Relaxed structures from a DFT study of these cases:
- MoCl5 adsorbed on a full inhibitor layer of CF3COOH (bound by CF3COOH + OH* → C2O2F3* + H2O; 3.6 per nm²) on amorphous Al2O3 with 7.2 OH per nm²
- the reaction O-H* + MoCl5 → O-MoCl4* + HCl at a full inhibitor layer of CF3COOH (bound by CF3COOH + OH* → C2O2F3* + H2O; 3.6 per nm²) on amorphous Al2O3 with 7.2 OH per nm²
- MoCl5 adsorbed on a full inhibitor layer of CF3COOH (bound by CF3COOH + OH* → C2O2F3* + H2O; 3.6 per nm²), less one molecule per cell, on amorphous Al2O3 with 7.2 OH per nm²
- the reaction MoCl5 → MoCl4* + Cl* at a full inhibitor layer of CF3COOH (bound by CF3COOH + OH* → C2O2F3* + H2O; 3.6 per nm²), less one molecule per cell, on amorphous Al2O3 with 7.2 OH per nm²
- the reaction O-H* + MoCl5 → O-MoCl4* + HCl at a full inhibitor layer of CF3COOH (bound by CF3COOH + OH* → C2O2F3* + H2O; 3.6 per nm²), less one molecule per cell, on amorphous Al2O3 with 7.2 OH per nm²
- the reaction [C2F3O2]* + MoCl5 → Cl* + [C2F3O2]MoCl4* at a full inhibitor layer of CF3COOH (bound by CF3COOH + OH* → C2O2F3* + H2O; 3.6 per nm²), less one molecule per cell, on amorphous Al2O3 with 7.2 OH per nm²

They can include metastable forms and reference structures, such as a clean host or a free molecule. Learned potentials proposed many of the starting structures, and made any amorphous part.

A slab (Al36C8Cl5F12H10MoO65, net moment 1 μB), relaxed in r2SCAN+rVV10 with the first 52 atoms held:
137
Lattice="10.3634 0 0 -0.0736 10.699 0 0 0 30" pbc="T T F"
H 0.559 4.656 6
H 9.607 0.713 6.199
H 5.632 10.403 6.731
O 0.467 5.129 6.829
O 9.748 10.666 6.761
H 9.216 6.821 7.071
O 5.081 10.394 7.52
H 5.85 3.325 7.611
H 1.074 0.032 7.696
O 8.667 6.339 7.703
O 9.895 2.857 7.856
O 7.309 9.059 7.923
O 7.394 1.112 8.008
O 5.21 2.731 8.013
O 2.407 3.369 8.13
Al 9.449 4.684 8.081
Al 1.776 5.05 8.104
O 2.843 6.349 8.106
Al 8.641 10.293 8.097
O 1.708 0.529 8.281
Al 1.059 2.227 8.485
Al 5.694 1.061 8.626
O 7.882 4.029 8.639
O 9.609 8.793 8.656
Al 8.473 2.212 8.85
Al 5.698 9.097 8.78
Al 8.071 7.672 8.858
O 3.776 9.044 9.201
Al 3.864 3.176 9.336
O 0.419 4.942 9.326
O 9.387 0.712 9.424
Al 3.141 7.388 9.432
O 4.031 1.361 9.509
O 6.329 7.542 9.528
Al 2.936 10.63 9.5
O 5.972 10.427 9.972
Al 6.879 4.149 10.114
O 0.801 2.328 10.245
O 5.134 4.168 10.174
Al 10.305 8.272 10.16
O 1.593 7.613 10.329
O 9.011 7.104 10.36
O 7.605 2.534 10.503
O 2.728 4.054 10.619
Al 0.226 0.58 10.739
O 4.096 6.629 10.674
Al 0.954 4.024 10.781
O 1.936 10.629 10.955
O 7.274 5.504 11.122
Al 5.875 6.843 11.183
O 9.971 9.604 11.252
Al 4.009 4.947 11.604
Al 8.876 5.938 11.706
Al 5.945 10.142 11.654
O 10.056 4.579 11.946
Al 8.087 1.813 12.087
Al 1.98 7.289 12.079
O 6.384 8.416 12.146
O 9.805 1.315 12.215
O 7.035 0.499 12.546
O 4.43 10.514 12.525
O 2.459 5.657 12.55
O 5.231 5.979 12.625
O 0.281 7.523 12.743
Al 2.562 10.399 12.693
O 4.518 3.604 12.799
Al 10.078 9.21 12.913
O 2.777 8.52 13.049
O 2.312 1.47 13.208
O 7.67 3.091 13.229
O 8.669 6.051 13.505
O 0.911 10.241 13.555
Al 0.462 1.247 13.78
Al 3.514 2.549 13.755
Al 6.04 3.315 13.804
Al 9.631 4.42 13.82
Al 6.999 8.384 13.81
O 8.723 8.903 14.034
Al 5.217 0.161 14.139
O 0.119 2.924 14.322
Al 2.276 5.382 14.279
Al 5.152 6.082 14.336
O 5.045 1.876 14.456
Al 10.046 7.007 14.474
O 0.588 5.491 14.55
O 6.475 9.86 14.738
O 9.256 0.865 14.802
H 1.628 3.348 14.828
O 2.579 3.697 14.774
O 6.479 7.103 14.84
O 6.015 4.658 14.947
O 3.502 6.547 14.855
Al 2.819 8.315 14.894
O 3.593 10.09 14.877
O 1.031 8.045 15.234
Al 8.16 10.264 15.216
O 8.643 4.223 15.404
Al 7.553 5.647 15.514
Al 9.099 2.515 15.552
H 3.259 10.548 15.666
O 1.431 1.089 15.859
O 8.941 6.835 15.884
O 7.412 1.846 16.165
H 0.923 8.189 16.225
H 8.926 7.373 16.684
O 3.253 8.396 16.706
O 8.448 9.572 16.827
C 0.898 1.524 16.889
F 5.35 0.382 17.008
O 10.181 2.183 17.001
C 6.899 2.177 17.279
F 4.57 2.397 17.275
C 5.541 1.548 17.654
Cl 6.702 5.983 17.666
C 2.501 8.406 17.738
O 1.272 8.423 17.765
O 7.358 3.047 18.019
F 2.679 0.494 18.093
C 8.286 9.988 18.051
C 1.592 1.272 18.247
O 8.011 0.381 18.429
Cl 9.586 4.864 18.642
F 9.055 7.793 18.662
F 1.986 2.43 18.784
F 5.436 1.33 18.95
F 4.401 9.079 19.018
F 0.763 0.666 19.093
C 3.282 8.35 19.072
C 8.508 8.921 19.142
F 3.629 7.072 19.313
Mo 7.577 4.422 19.569
F 7.31 8.621 19.66
Cl 5.342 4.264 19.905
F 2.541 8.783 20.086
F 9.288 9.381 20.112
Cl 8.182 2.74 20.922
Cl 7.824 5.979 21.171

A slab (Al36C8Cl5F12H10MoO65, net moment 1 μB), relaxed in r2SCAN+rVV10 with the first 52 atoms held:
137
Lattice="10.3634 0 0 -0.0736 10.699 0 0 0 30" pbc="T T F"
H 0.559 4.656 6
H 9.607 0.713 6.199
H 5.632 10.403 6.731
O 0.467 5.129 6.829
O 9.748 10.666 6.761
H 9.216 6.821 7.071
O 5.081 10.394 7.52
H 5.85 3.325 7.611
H 1.074 0.032 7.696
O 8.667 6.339 7.703
O 9.895 2.857 7.856
O 7.309 9.059 7.923
O 7.394 1.112 8.008
O 5.21 2.731 8.013
O 2.407 3.369 8.13
Al 9.449 4.684 8.081
Al 1.776 5.05 8.104
O 2.843 6.349 8.106
Al 8.641 10.293 8.097
O 1.708 0.529 8.281
Al 1.059 2.227 8.485
Al 5.694 1.061 8.626
O 7.882 4.029 8.639
O 9.609 8.793 8.656
Al 8.473 2.212 8.85
Al 5.698 9.097 8.78
Al 8.071 7.672 8.858
O 3.776 9.044 9.201
Al 3.864 3.176 9.336
O 0.419 4.942 9.326
O 9.387 0.712 9.424
Al 3.141 7.388 9.432
O 4.031 1.361 9.509
O 6.329 7.542 9.528
Al 2.936 10.63 9.5
O 5.972 10.427 9.972
Al 6.879 4.149 10.114
O 0.801 2.328 10.245
O 5.134 4.168 10.174
Al 10.305 8.272 10.16
O 1.593 7.613 10.329
O 9.011 7.104 10.36
O 7.605 2.534 10.503
O 2.728 4.054 10.619
Al 0.226 0.58 10.739
O 4.096 6.629 10.674
Al 0.954 4.024 10.781
O 1.936 10.629 10.955
O 7.274 5.504 11.122
Al 5.875 6.843 11.183
O 9.971 9.604 11.252
Al 4.009 4.947 11.604
Al 8.876 5.933 11.694
Al 5.931 10.16 11.67
O 10.04 4.555 11.918
Al 8.099 1.802 12.071
Al 1.975 7.237 12.092
O 6.364 8.424 12.146
O 9.818 1.308 12.252
O 7.088 0.472 12.521
O 5.28 5.925 12.573
O 4.427 10.503 12.604
O 2.496 5.647 12.652
O 0.223 7.491 12.694
Al 2.538 10.387 12.663
O 4.563 3.545 12.753
Al 10.054 9.203 12.92
O 2.734 8.542 13.017
O 2.35 1.428 13.237
O 7.698 3.104 13.179
O 8.636 5.982 13.506
O 0.891 10.235 13.567
Al 3.542 2.547 13.743
Al 0.463 1.221 13.811
Al 6.067 3.288 13.751
Al 9.684 4.327 13.752
Al 7.031 8.472 13.79
O 8.722 8.965 14.06
Al 5.14 0.126 14.249
O 0.249 2.901 14.333
Al 5.25 6.11 14.257
O 0.582 5.455 14.447
Al 10.064 6.957 14.42
O 5.07 1.866 14.501
Al 2.319 5.441 14.526
H 1.664 3.359 14.726
O 3.668 6.664 14.708
O 2.638 3.69 14.77
O 6.577 7.121 14.787
O 6.45 9.859 14.757
O 6.104 4.673 14.854
Al 2.845 8.286 14.854
O 9.264 0.97 15.057
O 1.03 8.039 15.12
O 3.618 9.973 15.081
Al 7.687 5.628 15.202
O 8.738 4.19 15.344
Al 8.06 10.395 15.424
H 3.079 10.541 15.672
O 1.625 1.009 15.835
Al 9.421 2.631 15.795
O 8.988 6.778 15.886
H 0.792 8.369 16.027
H 8.702 7.586 16.329
O 2.197 5.798 16.525
O 7.051 0.632 16.726
C 1.45 1.78 16.792
O 2.958 7.923 16.768
O 8.716 9.401 16.821
O 0.466 2.546 16.992
O 8.215 2.475 17.229
C 2.561 6.795 17.176
F 3.646 1.191 17.436
C 7.333 1.621 17.437
O 0.453 8.996 17.49
Cl 6.647 5.483 17.617
C 9.7 9.448 17.653
C 2.55 1.839 17.873
F 2.878 3.096 18.15
F 5.586 2.795 18.502
Cl 5.629 8.385 18.506
C 6.495 1.837 18.721
C 2.535 6.6 18.709
F 9.752 0.776 18.839
F 2.146 1.243 18.999
C 9.423 10.165 19
F 5.855 0.732 19.092
F 1.458 5.91 19.087
F 3.622 5.882 19.072
Cl 8.998 6.783 19.382
F 2.561 7.749 19.378
F 8.142 10.051 19.372
Mo 6.787 6.832 19.574
F 7.283 2.228 19.726
F 10.196 9.704 19.971
Cl 6.039 5.088 20.73
Cl 6.876 8.079 21.482

A slab (Al36C8Cl5F12H10MoO65, net moment 1 μB), relaxed in r2SCAN+rVV10 with the first 52 atoms held:
137
Lattice="10.3634 0 0 -0.0736 10.699 0 0 0 30" pbc="T T F"
H 0.559 4.656 6
H 9.607 0.713 6.199
H 5.632 10.403 6.731
O 0.467 5.129 6.829
O 9.748 10.666 6.761
H 9.216 6.821 7.071
O 5.081 10.394 7.52
H 5.85 3.325 7.611
H 1.074 0.032 7.696
O 8.667 6.339 7.703
O 9.895 2.857 7.856
O 7.309 9.059 7.923
O 7.394 1.112 8.008
O 5.21 2.731 8.013
O 2.407 3.369 8.13
Al 9.449 4.684 8.081
Al 1.776 5.05 8.104
O 2.843 6.349 8.106
Al 8.641 10.293 8.097
O 1.708 0.529 8.281
Al 1.059 2.227 8.485
Al 5.694 1.061 8.626
O 7.882 4.029 8.639
O 9.609 8.793 8.656
Al 8.473 2.212 8.85
Al 5.698 9.097 8.78
Al 8.071 7.672 8.858
O 3.776 9.044 9.201
Al 3.864 3.176 9.336
O 0.419 4.942 9.326
O 9.387 0.712 9.424
Al 3.141 7.388 9.432
O 4.031 1.361 9.509
O 6.329 7.542 9.528
Al 2.936 10.63 9.5
O 5.972 10.427 9.972
Al 6.879 4.149 10.114
O 0.801 2.328 10.245
O 5.134 4.168 10.174
Al 10.305 8.272 10.16
O 1.593 7.613 10.329
O 9.011 7.104 10.36
O 7.605 2.534 10.503
O 2.728 4.054 10.619
Al 0.226 0.58 10.739
O 4.096 6.629 10.674
Al 0.954 4.024 10.781
O 1.936 10.629 10.955
O 7.274 5.504 11.122
Al 5.875 6.843 11.183
O 9.971 9.604 11.252
Al 4.009 4.947 11.604
Al 8.875 5.933 11.708
Al 5.947 10.147 11.657
O 10.054 4.571 11.944
Al 8.093 1.814 12.083
Al 1.98 7.29 12.083
O 6.375 8.417 12.145
O 9.812 1.316 12.213
O 7.052 0.496 12.54
O 4.432 10.522 12.526
O 2.459 5.661 12.557
O 5.233 5.973 12.619
Al 2.564 10.398 12.702
O 4.518 3.596 12.79
O 0.276 7.531 12.751
Al 10.063 9.219 12.914
O 2.78 8.522 13.049
O 2.311 1.467 13.214
O 7.677 3.102 13.211
O 8.664 6.03 13.512
O 0.909 10.229 13.573
Al 0.464 1.243 13.773
Al 3.516 2.55 13.761
Al 6.044 3.316 13.787
Al 9.626 4.389 13.819
Al 6.987 8.395 13.811
O 8.705 8.92 14.022
Al 5.195 0.166 14.151
O 0.145 2.913 14.339
Al 2.277 5.388 14.291
Al 5.157 6.08 14.329
O 5.056 1.883 14.46
O 0.582 5.466 14.539
Al 10.055 6.987 14.461
O 6.455 9.869 14.733
O 9.267 0.876 14.792
H 1.635 3.35 14.826
O 2.588 3.701 14.774
O 6.482 7.102 14.83
O 6.026 4.657 14.928
O 3.516 6.545 14.857
Al 2.837 8.326 14.894
O 3.559 10.12 14.862
Al 8.14 10.292 15.199
O 1.073 7.963 15.273
O 8.64 4.19 15.405
Al 7.565 5.633 15.477
Al 9.145 2.5 15.598
H 3.2 10.577 15.643
O 1.509 1.117 15.935
O 8.941 6.831 15.863
H 1.137 7.612 16.21
O 7.517 1.776 16.298
H 9.006 7.259 16.721
O 3.318 8.46 16.687
O 8.483 9.633 16.785
C 0.983 1.597 16.946
O 10.223 2.187 17.036
F 5.395 0.378 17.07
F 4.718 2.427 17.322
C 7.011 2.101 17.421
Cl 6.727 5.936 17.641
O 1.848 7.03 17.598
C 2.828 7.766 17.645
C 5.621 1.521 17.741
C 8.553 9.997 18.031
F 0.501 9.566 18.123
O 7.505 2.928 18.189
F 2.733 0.669 18.266
C 1.75 1.575 18.289
F 2.288 2.787 18.488
O 7.955 0.103 18.622
Cl 9.663 4.909 18.554
F 9.538 7.91 18.586
C 9.701 9.242 18.733
F 4.711 8.572 18.893
F 5.449 1.3 19.028
C 3.536 7.952 19.008
F 0.943 1.308 19.313
Mo 7.689 4.505 19.574
F 3.735 6.769 19.592
F 2.751 8.689 19.81
Cl 5.485 4.213 19.982
F 9.797 9.516 20.015
Cl 7.847 6.288 20.939
Cl 8.446 3.041 21.098

A slab (Al36C8F12H10O65), relaxed in r2SCAN+rVV10 with the first 52 atoms held:
131
Lattice="10.3634 0 0 -0.0736 10.699 0 0 0 27.5" pbc="T T F"
H 0.559 4.656 6
H 9.607 0.713 6.199
H 5.632 10.403 6.731
O 0.467 5.129 6.829
O 9.748 10.666 6.761
H 9.216 6.821 7.071
O 5.081 10.394 7.52
H 5.85 3.325 7.611
H 1.074 0.032 7.696
O 8.667 6.339 7.703
O 9.895 2.857 7.856
O 7.309 9.059 7.923
O 7.394 1.112 8.008
O 5.21 2.731 8.013
O 2.407 3.369 8.13
Al 9.449 4.684 8.081
Al 1.776 5.05 8.104
O 2.843 6.349 8.106
Al 8.641 10.293 8.097
O 1.708 0.529 8.281
Al 1.059 2.227 8.485
Al 5.694 1.061 8.626
O 7.882 4.029 8.639
O 9.609 8.793 8.656
Al 8.473 2.212 8.85
Al 5.698 9.097 8.78
Al 8.071 7.672 8.858
O 3.776 9.044 9.201
Al 3.864 3.176 9.336
O 0.419 4.942 9.326
O 9.387 0.712 9.424
Al 3.141 7.388 9.432
O 4.031 1.361 9.509
O 6.329 7.542 9.528
Al 2.936 10.63 9.5
O 5.972 10.427 9.972
Al 6.879 4.149 10.114
O 0.801 2.328 10.245
O 5.134 4.168 10.174
Al 10.305 8.272 10.16
O 1.593 7.613 10.329
O 9.011 7.104 10.36
O 7.605 2.534 10.503
O 2.728 4.054 10.619
Al 0.226 0.58 10.739
O 4.096 6.629 10.674
Al 0.954 4.024 10.781
O 1.936 10.629 10.955
O 7.274 5.504 11.122
Al 5.875 6.843 11.183
O 9.971 9.604 11.252
Al 4.009 4.947 11.604
Al 5.936 10.126 11.65
Al 8.88 5.934 11.703
O 10.066 4.574 11.952
Al 8.071 1.794 12.084
Al 1.97 7.275 12.078
O 9.798 1.309 12.226
O 6.378 8.424 12.179
O 7.038 0.468 12.536
O 4.417 10.518 12.504
O 2.453 5.647 12.555
O 5.234 5.967 12.618
O 0.277 7.486 12.725
Al 2.549 10.392 12.697
O 4.489 3.601 12.794
Al 10.049 9.186 12.909
O 2.77 8.511 13.045
O 2.293 1.458 13.214
O 7.611 3.072 13.194
O 8.625 5.955 13.513
O 0.899 10.201 13.561
Al 0.443 1.201 13.796
Al 3.481 2.557 13.758
Al 6.005 3.326 13.776
Al 9.709 4.388 13.81
Al 7.049 8.496 13.85
O 8.794 8.678 14.02
Al 5.166 0.182 14.118
O 0.166 2.895 14.34
Al 2.253 5.402 14.292
Al 5.145 6.133 14.324
O 5.03 1.893 14.461
Al 9.986 7.08 14.491
O 0.557 5.531 14.553
O 9.242 0.85 14.834
H 1.617 3.343 14.832
O 2.565 3.713 14.778
O 3.499 6.548 14.844
O 6.496 7.142 14.804
O 6.462 9.951 14.771
O 3.533 10.145 14.831
O 6.045 4.702 14.909
Al 2.818 8.344 14.882
Al 7.644 5.635 15.111
O 8.654 4.174 15.345
O 1.059 7.994 15.317
Al 9.172 2.518 15.606
H 3.162 10.604 15.605
Al 7.868 10.695 15.582
O 1.449 1.042 15.86
O 8.873 6.743 15.939
O 7.519 1.687 16.298
H 1.119 7.675 16.256
H 8.572 7.525 16.422
O 3.428 8.435 16.613
C 0.935 1.453 16.91
O 8.302 9.56 16.877
O 10.253 2.165 17.041
F 5.39 0.348 17.112
C 6.87 2.228 17.35
F 4.526 2.338 17.252
C 3.092 7.6 17.533
O 2.026 7.018 17.643
C 5.523 1.559 17.707
F 5.18 6.579 17.847
O 7.232 3.212 17.911
F 2.649 0.262 18.051
C 8.214 9.801 18.171
C 1.594 1.063 18.254
C 4.256 7.321 18.51
F 9.956 8.25 18.61
O 7.867 0.1 18.694
F 7.909 7.542 18.767
F 2.002 2.146 18.912
F 4.85 8.456 18.898
F 0.712 0.401 19.011
F 5.377 1.411 19.006
C 8.717 8.596 18.996
F 3.874 6.647 19.581
F 8.726 8.856 20.29

A slab (Al36C8F12H10O65), relaxed in r2SCAN+rVV10 with the first 52 atoms held:
131
Lattice="10.3634 0 0 -0.0736 10.699 0 0 0 27.5" pbc="T T F"
H 0.559 4.656 6
H 9.607 0.713 6.199
H 5.632 10.403 6.731
O 0.467 5.129 6.829
O 9.748 10.666 6.761
H 9.216 6.821 7.071
O 5.081 10.394 7.52
H 5.85 3.325 7.611
H 1.074 0.032 7.696
O 8.667 6.339 7.703
O 9.895 2.857 7.856
O 7.309 9.059 7.923
O 7.394 1.112 8.008
O 5.21 2.731 8.013
O 2.407 3.369 8.13
Al 9.449 4.684 8.081
Al 1.776 5.05 8.104
O 2.843 6.349 8.106
Al 8.641 10.293 8.097
O 1.708 0.529 8.281
Al 1.059 2.227 8.485
Al 5.694 1.061 8.626
O 7.882 4.029 8.639
O 9.609 8.793 8.656
Al 8.473 2.212 8.85
Al 5.698 9.097 8.78
Al 8.071 7.672 8.858
O 3.776 9.044 9.201
Al 3.864 3.176 9.336
O 0.419 4.942 9.326
O 9.387 0.712 9.424
Al 3.141 7.388 9.432
O 4.031 1.361 9.509
O 6.329 7.542 9.528
Al 2.936 10.63 9.5
O 5.972 10.427 9.972
Al 6.879 4.149 10.114
O 0.801 2.328 10.245
O 5.134 4.168 10.174
Al 10.305 8.272 10.16
O 1.593 7.613 10.329
O 9.011 7.104 10.36
O 7.605 2.534 10.503
O 2.728 4.054 10.619
Al 0.226 0.58 10.739
O 4.096 6.629 10.674
Al 0.954 4.024 10.781
O 1.936 10.629 10.955
O 7.274 5.504 11.122
Al 5.875 6.843 11.183
O 9.971 9.604 11.252
Al 4.009 4.947 11.604
Al 5.901 10.121 11.638
Al 8.886 5.935 11.693
O 10.063 4.564 11.938
Al 8.038 1.812 12.108
Al 1.985 7.283 12.075
O 6.392 8.441 12.172
O 9.753 1.281 12.276
O 4.395 10.519 12.489
O 6.887 0.551 12.59
O 2.483 5.662 12.564
O 5.235 5.98 12.624
O 0.279 7.459 12.677
Al 2.547 10.411 12.684
O 4.496 3.603 12.798
Al 10.09 9.162 12.902
O 2.747 8.539 13.049
O 2.32 1.454 13.226
O 7.612 3.143 13.156
O 8.629 5.964 13.49
O 0.885 10.228 13.561
Al 3.513 2.542 13.779
Al 6.016 3.354 13.777
Al 9.702 4.365 13.78
Al 7.087 8.482 13.839
Al 0.44 1.206 13.871
Al 5.343 0.218 14.025
O 8.827 8.671 13.999
O 0.214 2.912 14.345
Al 2.274 5.415 14.298
Al 5.151 6.154 14.33
O 5.077 1.905 14.478
O 0.571 5.519 14.517
Al 9.996 7.058 14.46
H 1.615 3.365 14.763
O 2.586 3.721 14.775
O 6.515 7.145 14.8
O 6.57 9.923 14.765
O 6.054 4.721 14.918
O 3.509 6.589 14.876
Al 2.822 8.363 14.899
O 3.8 10.017 14.889
O 9.14 1.006 15.092
Al 7.664 5.645 15.085
O 1.029 8.033 15.204
O 8.688 4.197 15.313
O 1.458 0.986 15.739
Al 7.929 10.557 15.723
Al 9.364 2.657 15.822
H 3.671 10.372 15.782
O 8.898 6.724 15.912
H 0.879 8.188 16.186
H 8.639 7.503 16.431
O 3.142 8.487 16.741
C 1.313 1.674 16.762
O 6.93 0.775 16.904
O 8.485 9.278 16.861
O 0.405 2.517 17.005
F 3.542 1.091 17.316
O 8.156 2.609 17.268
C 7.24 1.821 17.538
O 1.134 8.406 17.745
C 2.361 8.444 17.753
C 2.373 1.496 17.872
C 8.955 9.7 18.017
O 9.435 0.115 18.237
F 5.447 3.106 18.308
F 2.597 2.622 18.529
F 1.99 0.553 18.734
C 6.346 2.202 18.738
F 8.909 7.408 18.725
C 3.122 8.396 19.099
F 4.119 9.288 19.121
F 5.698 1.149 19.22
F 3.659 7.17 19.239
C 8.804 8.67 19.157
F 7.069 2.752 19.705
F 7.563 8.827 19.662
F 2.318 8.626 20.127
F 9.681 8.875 20.124

A slab (Al36C8Cl5F12H10MoO65, net moment 1 μB), relaxed in r2SCAN+rVV10 with the first 52 atoms held:
137
Lattice="10.3634 0 0 -0.0736 10.699 0 0 0 30" pbc="T T F"
H 0.559 4.656 6
H 9.607 0.713 6.199
H 5.632 10.403 6.731
O 0.467 5.129 6.829
O 9.748 10.666 6.761
H 9.216 6.821 7.071
O 5.081 10.394 7.52
H 5.85 3.325 7.611
H 1.074 0.032 7.696
O 8.667 6.339 7.703
O 9.895 2.857 7.856
O 7.309 9.059 7.923
O 7.394 1.112 8.008
O 5.21 2.731 8.013
O 2.407 3.369 8.13
Al 9.449 4.684 8.081
Al 1.776 5.05 8.104
O 2.843 6.349 8.106
Al 8.641 10.293 8.097
O 1.708 0.529 8.281
Al 1.059 2.227 8.485
Al 5.694 1.061 8.626
O 7.882 4.029 8.639
O 9.609 8.793 8.656
Al 8.473 2.212 8.85
Al 5.698 9.097 8.78
Al 8.071 7.672 8.858
O 3.776 9.044 9.201
Al 3.864 3.176 9.336
O 0.419 4.942 9.326
O 9.387 0.712 9.424
Al 3.141 7.388 9.432
O 4.031 1.361 9.509
O 6.329 7.542 9.528
Al 2.936 10.63 9.5
O 5.972 10.427 9.972
Al 6.879 4.149 10.114
O 0.801 2.328 10.245
O 5.134 4.168 10.174
Al 10.305 8.272 10.16
O 1.593 7.613 10.329
O 9.011 7.104 10.36
O 7.605 2.534 10.503
O 2.728 4.054 10.619
Al 0.226 0.58 10.739
O 4.096 6.629 10.674
Al 0.954 4.024 10.781
O 1.936 10.629 10.955
O 7.274 5.504 11.122
Al 5.875 6.843 11.183
O 9.971 9.604 11.252
Al 4.009 4.947 11.604
Al 5.912 10.126 11.648
Al 8.878 5.937 11.707
O 10.05 4.563 11.933
Al 8.061 1.812 12.1
Al 1.992 7.287 12.073
O 6.402 8.437 12.178
O 9.774 1.276 12.275
O 4.402 10.512 12.528
O 6.916 0.554 12.578
O 2.483 5.664 12.552
O 5.234 5.974 12.615
O 0.287 7.474 12.675
Al 2.548 10.407 12.661
O 4.528 3.583 12.785
Al 10.098 9.176 12.904
O 2.749 8.548 13.053
O 2.346 1.442 13.226
O 7.68 3.146 13.172
O 8.625 5.979 13.514
O 0.901 10.232 13.571
Al 3.552 2.523 13.777
Al 6.055 3.333 13.765
Al 9.626 4.36 13.784
Al 7.107 8.434 13.846
Al 0.467 1.219 13.859
O 8.843 8.707 14.014
Al 5.354 0.164 14.074
O 0.208 2.923 14.328
Al 2.271 5.396 14.28
Al 5.174 6.12 14.321
Al 9.989 7.027 14.41
O 5.116 1.873 14.464
O 0.569 5.494 14.499
H 1.614 3.36 14.705
O 2.592 3.703 14.743
O 6.508 7.128 14.824
O 6.643 9.908 14.758
O 6.047 4.683 14.907
O 3.523 6.554 14.859
Al 2.88 8.323 14.894
O 4.014 9.805 15.007
O 9.224 1.001 15.106
O 1.048 8.006 15.177
Al 7.61 5.631 15.347
O 8.678 4.177 15.377
O 1.538 1.048 15.731
Al 8.022 10.521 15.656
Al 9.417 2.659 15.831
O 8.956 6.756 15.87
H 4.299 9.832 15.966
H 0.985 7.985 16.141
C 1.44 1.796 16.712
H 9.07 7.037 16.785
O 2.848 8.262 16.791
O 7.027 0.694 16.883
O 8.775 9.436 16.874
F 3.766 1.684 17.039
O 0.496 2.598 16.981
O 8.257 2.5 17.339
O 4.591 9.45 17.55
C 7.325 1.71 17.562
C 2.613 1.757 17.717
Cl 6.731 5.748 17.67
C 3.617 8.726 17.699
C 9.082 9.054 18.031
O 9.182 7.865 18.366
F 10.165 0.443 18.473
F 2.521 0.662 18.492
F 2.642 2.826 18.502
F 5.616 3.024 18.517
C 6.44 2.011 18.796
Cl 9.616 5.055 18.903
C 3.203 8.264 19.116
C 9.405 10.161 19.072
F 5.718 0.956 19.15
F 1.865 8.22 19.234
F 3.67 7.025 19.342
F 8.266 10.694 19.535
Mo 8.014 6.418 19.71
F 7.215 2.367 19.825
Cl 6.644 8.203 19.769
F 3.674 9.073 20.061
F 10.102 9.7 20.09
Cl 6.736 5.067 20.928
Cl 9.244 7.025 21.512

A slab (Al36C8F12H10O65), relaxed in r2SCAN+rVV10 with the first 52 atoms held:
131
Lattice="10.3634 0 0 -0.0736 10.699 0 0 0 27.5" pbc="T T F"
H 0.559 4.656 6
H 9.607 0.713 6.199
H 5.632 10.403 6.731
O 0.467 5.129 6.829
O 9.748 10.666 6.761
H 9.216 6.821 7.071
O 5.081 10.394 7.52
H 5.85 3.325 7.611
H 1.074 0.032 7.696
O 8.667 6.339 7.703
O 9.895 2.857 7.856
O 7.309 9.059 7.923
O 7.394 1.112 8.008
O 5.21 2.731 8.013
O 2.407 3.369 8.13
Al 9.449 4.684 8.081
Al 1.776 5.05 8.104
O 2.843 6.349 8.106
Al 8.641 10.293 8.097
O 1.708 0.529 8.281
Al 1.059 2.227 8.485
Al 5.694 1.061 8.626
O 7.882 4.029 8.639
O 9.609 8.793 8.656
Al 8.473 2.212 8.85
Al 5.698 9.097 8.78
Al 8.071 7.672 8.858
O 3.776 9.044 9.201
Al 3.864 3.176 9.336
O 0.419 4.942 9.326
O 9.387 0.712 9.424
Al 3.141 7.388 9.432
O 4.031 1.361 9.509
O 6.329 7.542 9.528
Al 2.936 10.63 9.5
O 5.972 10.427 9.972
Al 6.879 4.149 10.114
O 0.801 2.328 10.245
O 5.134 4.168 10.174
Al 10.305 8.272 10.16
O 1.593 7.613 10.329
O 9.011 7.104 10.36
O 7.605 2.534 10.503
O 2.728 4.054 10.619
Al 0.226 0.58 10.739
O 4.096 6.629 10.674
Al 0.954 4.024 10.781
O 1.936 10.629 10.955
O 7.274 5.504 11.122
Al 5.875 6.843 11.183
O 9.971 9.604 11.252
Al 4.009 4.947 11.604
Al 8.883 5.926 11.679
Al 5.93 10.155 11.67
O 10.06 4.558 11.933
Al 8.086 1.797 12.073
Al 1.976 7.24 12.104
O 6.348 8.414 12.133
O 9.82 1.337 12.245
O 7.148 0.411 12.495
O 5.284 5.918 12.578
O 4.427 10.514 12.606
O 2.5 5.651 12.672
O 0.236 7.492 12.698
Al 2.535 10.396 12.664
O 4.53 3.561 12.776
Al 10.062 9.199 12.915
O 2.723 8.554 13.033
O 2.335 1.443 13.232
O 7.615 3.068 13.176
O 8.651 5.985 13.479
O 0.882 10.252 13.56
Al 0.462 1.239 13.79
Al 3.511 2.562 13.766
Al 6.021 3.288 13.777
Al 9.777 4.366 13.769
Al 7.032 8.472 13.765
O 8.739 8.884 14.042
Al 5.103 0.123 14.268
Al 5.225 6.124 14.261
O 0.276 2.912 14.36
Al 10.024 7.024 14.446
O 5.033 1.865 14.509
O 0.586 5.526 14.485
Al 2.323 5.469 14.565
O 3.658 6.7 14.725
O 6.432 9.853 14.713
H 1.693 3.367 14.827
O 2.651 3.718 14.815
O 6.579 7.112 14.754
O 6.09 4.687 14.895
Al 2.811 8.316 14.881
O 9.258 0.967 15.03
Al 7.698 5.61 15.047
O 0.978 8.106 15.149
O 3.584 10.001 15.09
O 8.744 4.188 15.291
Al 7.995 10.447 15.413
H 3.042 10.562 15.691
Al 9.414 2.624 15.78
O 1.67 1.001 15.884
O 8.906 6.743 15.901
H 0.723 8.544 16.001
H 8.538 7.547 16.292
O 6.943 0.755 16.575
O 2.196 5.838 16.554
O 2.908 7.98 16.772
O 8.493 9.39 16.789
C 1.32 1.58 16.922
O 0.356 2.389 17.058
O 8.16 2.529 17.173
C 2.52 6.855 17.201
C 7.182 1.769 17.271
O 0.267 9.235 17.456
F 5.106 2.755 17.642
C 9.445 9.392 17.667
F 3.082 0.435 18.018
C 2.092 1.308 18.232
C 6.108 2.151 18.308
F 2.608 2.439 18.714
C 2.384 6.722 18.735
F 5.628 1.075 18.924
F 1.083 6.611 19.05
C 8.928 9.6 19.111
F 8.578 0.18 19.227
F 1.268 0.798 19.152
F 6.582 2.995 19.215
F 3.012 5.62 19.16
F 2.886 7.771 19.377
F 7.889 8.797 19.356
F 9.866 9.382 20.013
